Relaxed surfaces of WTa35N18 (Cm)

Miller indices refer to the conventional cell with roughly a = 15.7 Å, b = 9.1 Å, c = 9.8 Å, beta = 90.1°. A slab's termination, or an adsorbate's site, needn't be the most stable one. Unless it was free, the lattice is the bulk crystal's, which may come from another functional.

A (20-1) slab (36 N, 70 Ta and 2 W atoms), relaxed in PBEsol with the first 40 atoms held:
108
Lattice="9.1118 0 0 -4.5559 12.5872 0 0 0 26.7953" pbc="T T F"
N 0 3.291 11.124
Ta 3.047 8.349 11.558
Ta 6.065 8.349 11.558
Ta 0 8.367 11.553
Ta 0 5.333 11.736
Ta 3.05 5.342 11.743
Ta 6.061 5.342 11.743
N -1.519 6.848 11.657
N 1.519 6.848 11.657
N 0 10.41 12.16
Ta 1.517 2.899 12.579
Ta 4.556 2.901 12.585
Ta 7.595 2.899 12.579
N 3.038 1.383 12.683
N 6.074 1.383 12.683
Ta -3.038 12.453 12.776
Ta 0 12.451 12.771
Ta 3.038 12.453 12.776
N 4.556 4.96 13.192
Ta -1.516 10.007 13.603
Ta 1.516 10.007 13.603
Ta 4.556 10.008 13.604
W 4.556 6.968 13.749
N -3.046 8.48 13.694
N 3.046 8.48 13.694
Ta -1.536 6.963 13.805
Ta 1.536 6.963 13.805
N 4.556 12.05 14.217
Ta 0 4.538 14.642
Ta 3.041 4.558 14.636
Ta 6.07 4.558 14.636
N 1.523 3.027 14.723
N 7.588 3.027 14.723
Ta 0 1.507 14.824
Ta 3.038 1.512 14.826
Ta 6.074 1.512 14.826
N 0 6.578 15.236
Ta -3.042 11.645 15.659
Ta 3.042 11.645 15.659
Ta 0 11.651 15.653
N 1.501 3.507 7.395
N 7.611 3.507 7.395
Ta 3.086 4.911 7.607
Ta 6.026 4.911 7.607
Ta 0 5.012 7.649
Ta 2.893 2.019 7.823
Ta 6.219 2.019 7.823
W 0 2.049 7.934
N 0 7.035 8.099
N -1.508 10.627 8.37
N 1.508 10.627 8.37
Ta 0 12.091 8.546
Ta -3.022 12.207 8.521
Ta 3.022 12.207 8.521
Ta 0 9.063 8.702
Ta -2.942 9.209 8.827
Ta 2.942 9.209 8.827
N 4.556 1.581 9.04
Ta -1.552 6.739 9.486
Ta 1.552 6.739 9.486
Ta 4.556 6.711 9.487
N 3.058 5.185 9.645
N 6.054 5.185 9.645
Ta 4.556 3.638 9.693
Ta 1.508 3.721 9.706
Ta 7.604 3.721 9.706
N 4.556 8.749 10.094
Ta 3.051 1.228 10.546
Ta 6.061 1.228 10.546
Ta 0 1.266 10.545
N -3.058 12.33 10.616
N 3.058 12.33 10.616
Ta -1.493 10.832 10.696
Ta 1.493 10.832 10.696
Ta 4.556 10.794 10.7
Ta -3.051 8.648 15.816
Ta 3.051 8.648 15.816
N -1.502 10.13 15.772
N 1.502 10.13 15.772
Ta 0 8.61 15.87
N 4.556 1.111 16.267
N 3.056 4.678 16.722
N 6.056 4.678 16.722
Ta -1.489 6.136 16.685
Ta 1.489 6.136 16.685
Ta 4.556 6.227 16.672
Ta 1.546 3.126 16.891
Ta 4.556 3.149 16.868
Ta 7.566 3.126 16.891
N 4.556 8.288 17.274
Ta 2.939 0.687 17.532
Ta 6.173 0.687 17.532
Ta 0 0.797 17.658
Ta 4.556 10.358 17.796
Ta -1.519 10.291 17.929
Ta 1.519 10.291 17.929
N -3.054 11.834 17.97
N 3.054 11.834 17.97
N 0 2.821 18.285
Ta 2.937 7.812 18.518
Ta 6.175 7.812 18.518
Ta 0 4.836 18.74
Ta 0 7.868 18.679
Ta 3.087 4.912 18.75
Ta 6.025 4.912 18.75
N -1.514 6.329 19.006
N 1.514 6.329 19.006
N 0 9.835 19.142

A (20-1) slab (36 N, 70 Ta and 2 W atoms), relaxed in PBEsol with the first 40 atoms held:
108
Lattice="9.1118 0 0 -4.5559 12.5872 0 0 0 26.785" pbc="T T F"
W 0 2.032 11.089
Ta 3.02 2.027 11.145
Ta 6.092 2.027 11.145
N 0 7.113 11.557
Ta -3.041 12.209 11.976
Ta 0 12.189 11.983
Ta 3.041 12.209 11.976
N -1.523 10.678 12.064
N 1.523 10.678 12.064
Ta -3.038 9.163 12.166
Ta 0 9.158 12.165
Ta 3.038 9.163 12.166
N 4.556 1.642 12.577
Ta -1.514 6.708 13
Ta 1.514 6.708 13
Ta 4.556 6.714 12.994
N 3.035 5.191 13.091
N 6.076 5.191 13.091
Ta 1.51 3.678 13.172
Ta 4.556 3.677 13.182
Ta 7.602 3.678 13.172
N 4.556 8.756 13.603
Ta 0 1.243 14.025
Ta 3.045 1.245 14.033
Ta 6.067 1.245 14.033
N -3.04 12.319 14.122
N 3.04 12.319 14.122
Ta -1.517 10.813 14.211
Ta 1.517 10.813 14.211
Ta 4.556 10.799 14.22
N 0 3.291 14.618
Ta 0 8.367 15.047
Ta 3.047 8.349 15.052
Ta 6.065 8.349 15.052
Ta 0 5.333 15.23
Ta 3.05 5.342 15.236
Ta 6.061 5.342 15.236
N -1.519 6.848 15.151
N 1.519 6.848 15.151
N 0 10.41 15.654
N 0 3.865 7.64
N -1.51 7.367 7.795
N 1.51 7.367 7.795
Ta -3.079 8.779 8.047
Ta 3.079 8.779 8.047
Ta 0 5.828 8.119
Ta 0 8.861 8.061
Ta 2.934 5.88 8.274
Ta 6.177 5.88 8.274
N 0 10.88 8.509
N 3.052 1.853 8.829
N 6.06 1.853 8.829
Ta 1.515 3.393 8.855
Ta 7.597 3.393 8.855
Ta 4.556 3.327 8.999
Ta 4.556 0.312 9.14
Ta 1.601 0.424 9.256
Ta 7.511 0.424 9.256
N 4.556 5.406 9.505
Ta -1.548 10.575 9.904
Ta 1.548 10.575 9.904
Ta 4.556 10.551 9.924
Ta 4.556 7.47 10.127
Ta -1.492 7.56 10.12
Ta 1.492 7.56 10.12
N -3.059 9.021 10.077
N 3.059 9.021 10.077
N 0 0.013 10.541
Ta 0 5.078 10.908
N 1.485 3.539 11.004
N 7.627 3.539 11.004
Ta 3.044 5.029 10.959
Ta 6.067 5.029 10.959
Ta 1.491 2.866 16.094
Ta 4.556 2.908 16.099
Ta 7.62 2.866 16.094
N 3.059 1.373 16.193
N 6.053 1.373 16.193
Ta 0 12.435 16.249
Ta -3.044 12.47 16.258
Ta 3.044 12.47 16.258
N 4.556 4.968 16.693
N 3.075 8.486 17.145
N 6.037 8.486 17.145
Ta -1.506 9.974 17.086
Ta 1.506 9.974 17.086
Ta 4.556 10.053 17.103
W 4.556 6.972 17.233
Ta -1.569 6.945 17.314
Ta 1.569 6.945 17.314
N 4.556 12.119 17.739
Ta 2.952 4.498 17.972
Ta 6.16 4.498 17.972
Ta 0 4.63 18.087
Ta 0 1.606 18.244
Ta 3.018 1.509 18.29
Ta 6.093 1.509 18.29
N 1.51 3.078 18.426
N 7.602 3.078 18.426
N 0 6.645 18.689
Ta 0 11.639 18.965
Ta -2.931 11.661 18.984
Ta 2.931 11.661 18.984
Ta 0 8.661 19.14
Ta -3.089 8.753 19.17
Ta 3.089 8.753 19.17
N -1.521 10.16 19.413
N 1.521 10.16 19.413

A (110) slab (36 N, 70 Ta and 2 W atoms), relaxed in PBEsol with the first 54 atoms held:
108
Lattice="9.1095 0 0 -0.0102 9.8182 0 0 0 30.698" pbc="T T F"
Ta 3.024 3.692 11.845
Ta 9.1 3.692 11.844
Ta -0.003 8.593 11.845
Ta 6.054 3.679 11.853
Ta 3.031 8.605 11.852
Ta 6.071 8.614 11.859
N 4.567 0.013 12.734
N 1.504 2.442 12.723
N 7.568 2.443 12.726
N 4.542 4.902 12.723
N 1.515 7.359 12.729
N 7.582 7.357 12.729
Ta 3.042 1.217 13.593
W 6.031 1.23 13.58
Ta 9.085 1.211 13.601
Ta -0.005 6.117 13.606
Ta 3.032 6.118 13.605
Ta 6.066 6.109 13.603
Ta 1.503 3.682 14.48
Ta 4.545 3.677 14.466
Ta 7.581 3.691 14.477
Ta 1.506 8.605 14.481
Ta 4.556 8.613 14.482
Ta 7.576 8.595 14.477
N 6.058 2.442 15.34
N 9.096 0.003 15.35
N 3.034 2.444 15.358
N 9.1 4.9 15.356
N 3.027 7.363 15.351
N 6.065 7.355 15.355
Ta 1.507 1.212 16.229
Ta 4.556 1.19 16.216
Ta 7.575 1.209 16.215
Ta 1.51 6.114 16.233
Ta 4.547 6.125 16.236
Ta 7.587 6.116 16.235
Ta 3.028 3.693 17.109
Ta 6.059 3.689 17.109
Ta 9.099 3.68 17.102
Ta 3.029 8.591 17.112
Ta 6.06 8.59 17.118
Ta 9.098 8.604 17.108
N 1.515 2.442 17.988
N 7.577 2.439 17.98
N 4.545 4.906 17.986
N 1.503 7.361 17.989
N 7.586 7.356 17.99
N 4.536 9.811 17.983
Ta 3.019 1.188 18.876
Ta 6.057 1.2 18.857
Ta 9.1 1.214 18.876
Ta -0.006 6.115 18.866
Ta 3.03 6.123 18.863
Ta 6.063 6.115 18.863
N 4.559 0.201 7.591
N 1.508 2.255 7.567
N 1.531 7.159 7.602
Ta 3.017 1.232 8.347
Ta 6.092 1.163 8.422
Ta 9.1 1.35 8.421
Ta 2.987 6.135 8.416
Ta 9.098 6.251 8.441
Ta 6.101 6.026 8.491
Ta 1.524 3.689 9.125
Ta 4.579 8.662 9.114
Ta 1.52 8.613 9.175
Ta 7.586 3.663 9.251
Ta 4.566 3.783 9.272
Ta 7.559 8.586 9.286
N 3.034 2.469 10.062
N 6.061 2.458 10.091
N -0.001 4.882 10.066
N 3.046 7.392 10.079
N 6.047 7.368 10.103
N 9.097 9.802 10.075
Ta 1.502 1.214 10.96
Ta 4.555 1.232 10.987
Ta 7.572 1.181 10.999
Ta 1.51 6.116 10.972
Ta 7.566 6.096 10.999
Ta 4.549 6.162 11.018
Ta 1.519 3.701 19.718
Ta 4.54 3.671 19.735
Ta 7.589 3.679 19.748
Ta 1.519 8.62 19.718
Ta 4.542 8.552 19.704
Ta 7.582 8.602 19.743
N 0.003 0.028 20.647
N 3.024 2.432 20.621
N 6.064 2.418 20.646
N 9.099 4.907 20.645
N 6.047 7.328 20.643
N 3.041 7.352 20.63
Ta 4.524 1.132 21.446
W 1.506 1.242 21.405
Ta 1.532 6.123 21.43
Ta 7.568 6.1 21.536
Ta 7.578 1.203 21.58
Ta 4.514 6.056 21.606
Ta 2.962 8.744 22.2
Ta 0.025 3.488 22.26
Ta 3.018 3.717 22.299
Ta 9.093 8.48 22.271
Ta 6.1 8.588 22.305
Ta 6.092 3.666 22.363
N 7.6 2.635 23.138
N 4.538 4.685 23.125
N 7.559 7.57 23.115

A (111) slab (36 N, 70 Ta and 2 W atoms), relaxed in PBEsol with the first 40 atoms held:
108
Lattice="9.1095 0 0 4.5469 12.5995 0 0 0 26.7747" pbc="T T F"
Ta 1.506 0.135 11.13
Ta 4.546 0.132 11.118
Ta 7.585 0.138 11.132
N 9.114 7.663 11.565
Ta 3.034 2.574 11.968
Ta 6.067 2.574 11.966
Ta 9.104 2.581 11.974
N 1.512 4.092 12.058
N 7.584 4.1 12.06
Ta 3.024 5.608 12.15
Ta 6.063 5.614 12.16
Ta 9.113 5.618 12.165
N 9.102 0.535 12.575
Ta 4.522 8.054 12.991
Ta 7.589 8.064 12.989
W 10.578 8.082 12.987
N 6.051 9.564 13.077
N 12.115 9.563 13.081
Ta 4.537 11.089 13.176
Ta 7.571 11.088 13.176
Ta 10.601 11.073 13.174
N 4.534 6.017 13.599
Ta 1.51 0.928 14.017
Ta 4.551 0.926 14.018
Ta 7.587 0.934 14.022
N 3.034 2.442 14.113
N 6.06 2.447 14.116
Ta 1.508 3.95 14.206
Ta 4.546 3.967 14.207
Ta 7.586 3.955 14.202
N 9.088 11.482 14.618
Ta 3.012 6.415 15.029
Ta 6.054 6.409 15.041
Ta 9.103 6.4 15.016
N 7.581 7.915 15.133
N 10.605 7.925 15.118
Ta 6.05 9.43 15.224
Ta 9.092 9.435 15.21
Ta 12.127 9.439 15.228
N 9.093 4.36 15.645
N 9.1 10.907 7.645
N 7.589 7.405 7.796
N 10.612 7.408 7.8
Ta 3.07 5.993 8.04
Ta 6.027 5.985 8.041
Ta 9.105 5.912 8.063
Ta 9.099 8.947 8.124
Ta 6.165 8.891 8.266
Ta 12.04 8.893 8.261
N 9.104 3.897 8.505
N 1.495 0.322 8.816
N 7.603 0.323 8.819
Ta 7.574 11.377 8.851
Ta 10.615 11.377 8.859
Ta 4.54 11.446 8.988
Ta 9.105 1.872 9.129
Ta 2.935 1.761 9.25
Ta 6.164 1.762 9.25
N 4.539 9.37 9.502
Ta 1.542 4.197 9.897
Ta 4.55 4.223 9.922
Ta 7.558 4.198 9.9
N 3.051 5.752 10.067
N 6.051 5.752 10.071
Ta 7.616 7.213 10.116
Ta 10.61 7.227 10.128
Ta 4.551 7.301 10.11
N 4.549 2.185 10.521
Ta 6.05 9.735 10.95
Ta 9.098 9.694 10.927
Ta 12.131 9.72 10.958
N 7.594 11.215 11.004
N 10.599 11.215 11.011
Ta 4.54 11.87 16.085
Ta 7.602 11.906 16.09
Ta 10.583 11.906 16.092
N 1.489 0.804 16.18
N 7.606 0.803 16.178
Ta 3.035 2.294 16.247
Ta 6.049 2.285 16.244
Ta 9.102 2.326 16.236
N 4.536 9.826 16.681
Ta 4.528 4.716 17.083
Ta 7.591 4.781 17.075
Ta 10.597 4.787 17.07
N 3.039 6.26 17.12
N 6.034 6.257 17.141
Ta 4.54 7.787 17.277
Ta 7.537 7.814 17.295
Ta 10.636 7.809 17.3
N 4.554 2.648 17.741
Ta 6.145 10.283 17.962
Ta 12.033 10.278 17.959
Ta 9.088 10.138 18.084
Ta 4.546 0.577 18.252
Ta 1.542 0.672 18.279
Ta 7.537 0.684 18.271
N 7.589 11.7 18.424
N 10.601 11.699 18.429
N 9.085 8.117 18.691
W 6.253 3.085 18.844
Ta 2.933 3.111 18.968
Ta 9.107 3.11 18.963
Ta 9.079 6.092 19.137
Ta 5.999 5.931 19.169
Ta 3.035 6.032 19.163
N 7.584 4.563 19.418
N 10.617 4.608 19.389

A (100) slab (36 N, 70 Ta and 2 W atoms), relaxed in PBEsol with the first 48 atoms held:
108
Lattice="9.1118 0 0 0 9.8182 0 0 0 29.8195" pbc="T T F"
Ta 4.556 1.201 11.84
Ta 4.556 6.103 11.85
Ta 1.505 1.204 11.852
Ta 7.606 1.204 11.852
Ta 1.518 6.105 11.854
Ta 7.594 6.105 11.854
N 3.037 2.431 12.728
N 6.075 2.431 12.728
N 0 4.888 12.718
N 3.033 7.35 12.723
N 6.079 7.35 12.723
N 0 9.817 12.742
Ta 1.509 3.663 13.592
Ta 4.556 3.68 13.599
Ta 7.603 3.663 13.592
Ta 1.515 8.598 13.614
Ta 4.556 8.579 13.607
Ta 7.597 8.598 13.614
W 0 1.214 14.434
Ta 3.02 1.175 14.474
Ta 6.092 1.175 14.474
Ta 0 6.093 14.48
Ta 3.039 6.111 14.481
Ta 6.073 6.111 14.481
N 1.51 2.426 15.338
N 7.602 2.426 15.338
N 4.556 9.797 15.349
N 4.556 4.892 15.353
N 1.516 7.339 15.356
N 7.595 7.339 15.356
Ta 0 3.674 16.226
Ta 3.04 3.674 16.224
Ta 6.072 3.674 16.224
Ta 0 8.578 16.227
Ta 3.045 8.574 16.235
Ta 6.067 8.574 16.235
Ta 1.51 1.192 17.088
Ta 4.556 1.185 17.095
Ta 7.602 1.192 17.088
Ta 1.518 6.098 17.113
Ta 4.556 6.1 17.107
Ta 7.594 6.098 17.113
N 3.035 2.421 17.974
N 6.076 2.421 17.974
N 0 4.881 17.983
N 3.038 7.339 17.991
N 6.074 7.339 17.991
N 0 9.802 17.972
N 2.996 2.621 7.6
N 6.115 2.621 7.6
N 0 4.754 7.634
N 2.996 7.529 7.602
N 6.116 7.529 7.602
N 0 9.657 7.636
Ta 4.556 3.558 8.305
Ta 4.556 8.464 8.309
Ta 1.527 3.675 8.399
Ta 7.585 3.675 8.399
Ta 1.528 8.579 8.403
Ta 7.584 8.579 8.403
Ta 0 1.152 9.13
Ta 0 6.066 9.133
Ta 3.03 1.22 9.186
Ta 6.081 1.22 9.186
Ta 3.03 6.128 9.195
Ta 6.082 6.128 9.195
N 4.556 0.002 10.047
N 4.556 4.905 10.05
N 1.509 2.419 10.098
N 7.603 2.419 10.098
N 1.508 7.331 10.106
N 7.603 7.331 10.106
Ta 0 3.662 10.992
Ta 3.054 3.682 10.976
Ta 6.057 3.682 10.976
Ta 0 8.574 11.004
Ta 3.052 8.6 10.98
Ta 6.06 8.6 10.98
Ta 1.508 3.65 18.865
Ta 7.603 3.65 18.865
Ta 4.556 3.678 18.873
Ta 1.504 8.566 18.866
Ta 4.556 8.584 18.879
Ta 7.607 8.566 18.866
Ta 0 1.215 19.719
Ta 3.026 1.17 19.722
Ta 6.086 1.17 19.722
Ta 0 6.128 19.719
Ta 3.021 6.083 19.73
Ta 6.091 6.083 19.73
N 4.556 9.757 20.65
N 1.511 2.441 20.661
N 7.6 2.441 20.661
N 4.556 4.874 20.659
N 1.506 7.361 20.657
N 7.606 7.361 20.657
Ta 3.03 3.669 21.489
Ta 6.082 3.669 21.489
Ta 0 3.773 21.483
Ta 3.021 8.588 21.498
Ta 6.09 8.588 21.498
Ta 0 8.699 21.477
W 4.556 1.388 22.079
Ta 4.556 6.271 22.213
Ta 1.572 1.14 22.274
Ta 7.54 1.14 22.274
Ta 1.553 6.037 22.261
Ta 7.559 6.037 22.261

A (11-1) slab (36 N, 70 Ta and 2 W atoms), relaxed in PBEsol with the first 41 atoms held:
108
Lattice="9.1095 0 0 4.5423 12.5921 0 0 0 26.7777" pbc="T T F"
Ta 1.518 1.799 11.135
Ta 4.556 1.803 11.118
Ta 7.596 1.796 11.13
N 7.568 6.848 11.563
N 10.613 6.845 11.562
Ta 4.547 11.917 11.992
Ta 7.587 11.909 11.997
Ta 10.619 11.907 11.997
Ta 4.545 8.9 12.147
Ta 7.581 8.918 12.146
N 9.1 10.41 12.074
Ta 10.613 8.912 12.155
N 3.044 1.384 12.588
N 6.07 1.387 12.584
Ta 3.042 6.436 13.008
W 6.031 6.438 12.99
Ta 9.085 6.436 13.018
N 4.567 4.959 13.093
Ta 9.116 3.437 13.176
Ta 3.041 3.451 13.174
Ta 6.082 3.463 13.174
N 6.058 8.485 13.602
N 12.143 8.498 13.614
Ta 1.52 0.964 14.046
Ta 4.561 0.965 14.048
Ta 7.597 0.97 14.041
N 4.545 12.064 14.119
Ta 6.059 10.566 14.199
Ta 9.099 10.554 14.199
Ta 12.137 10.568 14.196
N 1.525 3.03 14.638
N 7.592 3.028 14.639
N 9.096 6.591 15.138
Ta 4.556 8.058 15.069
Ta 7.575 8.073 15.057
Ta 10.616 8.084 15.065
Ta 4.567 5.105 15.219
Ta 7.586 5.088 15.226
Ta 10.625 5.099 15.222
N 7.577 10.137 15.661
N 10.624 10.145 15.665
N 1.562 3.622 7.647
N 7.539 3.626 7.651
N 9.103 7.085 7.817
Ta 4.55 8.372 8.005
Ta 7.592 5.558 8.142
Ta 10.62 5.556 8.135
Ta 4.551 5.75 8.139
Ta 7.563 8.649 8.109
Ta 10.63 8.649 8.107
N 7.552 10.627 8.506
N 10.646 10.627 8.506
N 4.555 1.539 8.837
Ta 9.108 3.118 8.821
Ta 3.024 3.088 8.91
Ta 6.077 3.095 8.913
Ta 3.067 -0.001 9.157
Ta 6.045 0.001 9.157
Ta 9.114 0.296 9.186
N 3.044 5.154 9.514
N 6.058 5.161 9.519
Ta 6.021 10.268 9.924
Ta 12.176 10.269 9.924
N 4.54 8.736 10.045
Ta 9.1 10.303 9.955
Ta 9.099 7.246 10.093
Ta 3.01 7.265 10.129
Ta 6.067 7.262 10.142
N 6.067 12.315 10.538
N 12.135 12.315 10.536
N 9.104 3.294 11.016
Ta 4.549 4.795 10.972
Ta 7.572 4.777 10.999
Ta 10.623 4.774 10.977
Ta 3.029 2.595 16.113
Ta 6.09 2.584 16.12
Ta 9.116 2.65 16.122
N 4.551 1.099 16.2
Ta 4.536 12.221 16.248
Ta 7.564 12.215 16.241
Ta 10.615 12.203 16.232
N 3.044 4.693 16.687
N 6.067 4.685 16.702
Ta 12.136 9.742 17.098
Ta 6.06 9.754 17.087
Ta 9.09 9.758 17.122
N 4.549 8.281 17.172
Ta 3.08 6.737 17.306
Ta 6.026 6.736 17.318
Ta 9.108 6.714 17.272
N 6.041 11.85 17.736
N 12.131 11.852 17.726
Ta 4.55 4.037 18.046
Ta 7.638 4.405 18.076
Ta 10.594 4.413 18.078
Ta 1.513 1.326 18.223
Ta 7.604 1.325 18.236
Ta 4.587 1.157 18.313
N 9.116 2.88 18.404
N 7.56 6.39 18.721
N 10.668 6.414 18.712
W 10.495 11.414 18.909
Ta 7.622 11.388 19.037
Ta 7.574 8.368 19.138
Ta 10.661 8.401 19.136
Ta 4.518 11.365 19.092
Ta 4.588 8.69 19.224
N 9.115 9.905 19.402

A (010) slab (54 N, 105 Ta and 3 W atoms), relaxed in PBEsol with the first 54 atoms held:
162
Lattice="9.8182 0 0 0.0188 15.7767 0 0 0 27.0621" pbc="T T F"
Ta 1.223 0.873 12.006
Ta 6.124 0.871 12.019
N 2.45 2.639 12.021
N 7.367 2.622 12.019
Ta 3.702 4.389 12.016
Ta 8.602 4.378 12.011
Ta 1.204 6.139 12.037
Ta 6.139 6.132 12.017
N 2.46 7.885 12.019
N 7.379 7.89 12.024
Ta 3.699 9.648 12.014
Ta 8.623 9.641 12.017
Ta 1.229 11.413 12.01
Ta 6.136 11.389 12.018
N 7.377 13.146 12.017
N 2.464 13.163 12.01
Ta 3.701 14.909 12.009
Ta 8.636 14.887 12.015
N 7.369 0.002 13.533
Ta 3.689 1.76 13.542
Ta 8.613 1.753 13.54
Ta 1.22 3.525 13.547
Ta 6.127 3.501 13.539
N 2.454 5.275 13.547
N 7.368 5.257 13.54
Ta 3.691 7.021 13.548
Ta 8.627 6.999 13.542
Ta 6.133 8.76 13.538
N 2.459 10.528 13.536
N 7.377 10.51 13.538
Ta 3.711 12.277 13.54
Ta 8.612 12.267 13.545
Ta 1.213 14.027 13.52
Ta 6.148 14.02 13.539
N 2.469 15.773 13.537
Ta 1.232 8.762 13.551
Ta 1.22 0.884 15.056
Ta 6.122 0.875 15.056
N 0.012 2.641 15.056
N 4.909 2.63 15.056
Ta 3.702 4.387 15.056
Ta 8.606 4.386 15.056
Ta 6.122 6.134 15.056
W 1.243 6.18 15.056
N 0.027 7.871 15.056
N 4.916 7.895 15.056
Ta 3.707 9.649 15.056
Ta 8.621 9.635 15.056
Ta 1.222 11.406 15.056
Ta 6.137 11.394 15.056
N 4.93 13.148 15.056
N 0.016 13.153 15.056
Ta 3.718 14.902 15.056
Ta 8.616 14.894 15.056
N 7.369 5.258 7.447
N 2.46 5.261 7.451
N 2.456 10.532 7.458
N 7.373 10.514 7.451
N 2.465 15.766 7.461
N 7.386 15.768 7.453
Ta 3.718 1.598 7.635
Ta 8.631 1.589 7.638
Ta 1.194 3.661 7.631
Ta 6.104 3.658 7.634
Ta 3.721 6.862 7.634
Ta 8.633 6.858 7.631
Ta 1.2 8.925 7.636
Ta 6.108 8.917 7.636
Ta 3.732 12.123 7.642
Ta 8.635 12.116 7.628
Ta 6.114 14.176 7.636
Ta 1.192 14.177 7.661
Ta 6.087 0.902 8.94
N 2.455 2.633 8.928
N 7.367 2.625 8.927
Ta 3.734 4.357 8.941
Ta 8.642 4.352 8.938
Ta 1.185 6.166 8.942
Ta 6.096 6.164 8.94
N 2.459 7.891 8.93
N 7.374 7.891 8.928
Ta 3.734 9.618 8.944
Ta 8.652 9.618 8.944
Ta 6.099 11.422 8.94
N 7.372 13.145 8.928
N 2.464 13.161 8.94
Ta 3.742 14.878 8.947
Ta 1.181 0.909 8.95
Ta 1.191 11.44 8.951
Ta 8.659 14.863 8.954
N 4.908 0.005 10.493
Ta 3.69 1.764 10.495
Ta 8.599 1.753 10.495
Ta 1.223 3.508 10.496
Ta 6.136 3.5 10.495
N 4.918 5.26 10.493
N 9.823 5.262 10.494
Ta 3.696 7.018 10.498
Ta 8.6 7.013 10.493
Ta 1.233 8.766 10.499
Ta 6.139 8.759 10.498
N 0.016 10.529 10.494
N 4.92 10.52 10.493
Ta 3.704 12.277 10.499
Ta 8.61 12.284 10.492
W 1.256 14.046 10.493
Ta 6.142 14.019 10.499
N 0.037 15.757 10.49
N 2.455 5.276 16.549
N 2.453 -0.001 16.563
N 7.361 0.005 16.558
Ta 8.591 1.749 16.566
Ta 3.673 1.75 16.566
Ta 1.238 3.534 16.56
Ta 6.144 3.511 16.568
N 7.368 5.258 16.561
Ta 3.677 7.009 16.559
Ta 8.604 6.994 16.564
Ta 1.25 8.765 16.555
Ta 6.153 8.77 16.564
N 2.457 10.521 16.563
N 7.375 10.515 16.566
Ta 3.695 12.261 16.562
Ta 8.596 12.262 16.573
Ta 1.254 14.029 16.56
Ta 6.159 14.03 16.565
Ta 1.225 0.898 18.131
Ta 6.136 0.898 18.132
N 2.449 2.629 18.117
N 7.367 2.62 18.132
Ta 8.584 4.349 18.138
Ta 3.685 4.355 18.128
Ta 1.219 6.154 18.107
Ta 6.149 6.159 18.13
N 2.456 7.879 18.124
N 7.373 7.889 18.12
Ta 3.687 9.612 18.124
Ta 8.604 9.615 18.128
Ta 1.245 11.421 18.136
Ta 6.14 11.419 18.13
N 2.49 13.146 18.117
N 7.376 13.137 18.135
Ta 3.7 14.877 18.123
Ta 8.593 14.872 18.122
W 1.017 14.046 19.321
Ta 1.065 3.554 19.441
Ta 5.974 3.557 19.448
Ta 1.07 8.816 19.446
Ta 5.978 8.82 19.448
Ta 5.979 14.071 19.447
Ta 3.83 1.689 19.454
Ta 8.75 1.662 19.458
Ta 3.844 6.95 19.45
Ta 8.752 6.95 19.453
Ta 3.816 12.2 19.465
Ta 8.779 12.228 19.473
N 0.006 5.257 19.607
N 4.912 5.257 19.604
N 4.909 10.518 19.612
N 9.826 10.522 19.614
N 0.028 15.74 19.618
N 4.915 15.774 19.613
